Relaxed point defects in BeCd3Se4 (I-42m)

Each is one defect in a periodic cell, named by the atoms that it adds and removes. Nearby atoms may have rearranged, and its site needn't be the most stable one. Unless it was free, the lattice is the bulk crystal's, which may come from another functional.

One Cd vacancy (Be8Cd23Se32), relaxed in r2SCAN+rVV10:
63
Lattice="-11.7401 0 0 0 -11.7401 0 17.6101 17.6101 11.6059" pbc="T T T"
Be -5.883 -11.684 0.031
Be -5.896 -5.901 0.049
Be -0.083 -5.9 0.033
Be -0.147 -0.125 0.029
Cd -2.852 -8.683 0.1
Cd -8.824 -2.927 0.055
Cd -8.936 -8.68 0.164
Se -1.377 -1.56 1.152
Se 1.323 -4.623 1.287
Se -7.165 -1.264 1.324
Se -4.518 1.312 1.31
Se -1.099 -7.267 1.402
Se -7.182 -7.164 1.407
Se -4.615 -4.63 1.385
Se 0.943 1.152 1.629
Cd -2.763 -5.904 2.812
Cd -2.734 -0.014 2.754
Cd -0.003 -3.013 2.865
Cd -5.817 -2.87 2.946
Cd -5.874 2.867 2.925
Cd 2.863 -5.909 3.031
Cd 2.953 -0.038 2.967
Se -0.654 1.563 3.414
Se 1.548 4.109 4.425
Se -1.642 -4.226 4.517
Se 4.272 -4.221 4.506
Se 1.698 -1.776 4.461
Se -4.138 -1.492 4.465
Se 4.196 1.657 4.537
Se -4.199 4.242 4.467
Cd 0.124 0.04 5.533
Cd 0.088 5.841 5.684
Be -2.894 -2.849 5.779
Cd 5.847 0.018 5.792
Be 2.879 3.049 5.801
Cd 5.895 5.897 5.795
Be 2.962 8.754 5.844
Be 8.434 3.318 6.182
Se 10.178 10.243 7.003
Se 1.587 1.66 7.076
Se 4.257 4.264 7.127
Se 10.094 4.292 7.133
Se 1.596 7.514 7.144
Se 7.54 7.573 7.087
Se 4.24 10.091 7.115
Se 7.493 1.65 7.169
Cd 11.679 2.883 8.712
Cd 2.91 5.876 8.717
Cd 8.822 5.975 8.742
Cd 5.835 8.739 8.724
Cd 11.68 8.857 8.713
Cd 2.857 11.718 8.657
Cd 8.843 11.702 8.74
Cd 5.824 2.974 8.8
Se 7.195 4.638 10.346
Se 12.943 4.597 10.27
Se 7.121 10.428 10.288
Se 13.017 10.44 10.337
Se 4.525 12.985 10.26
Se 4.529 7.144 10.351
Se 10.343 7.282 10.433
Se 10.42 13.026 10.362
Cd 14.487 14.538 11.486
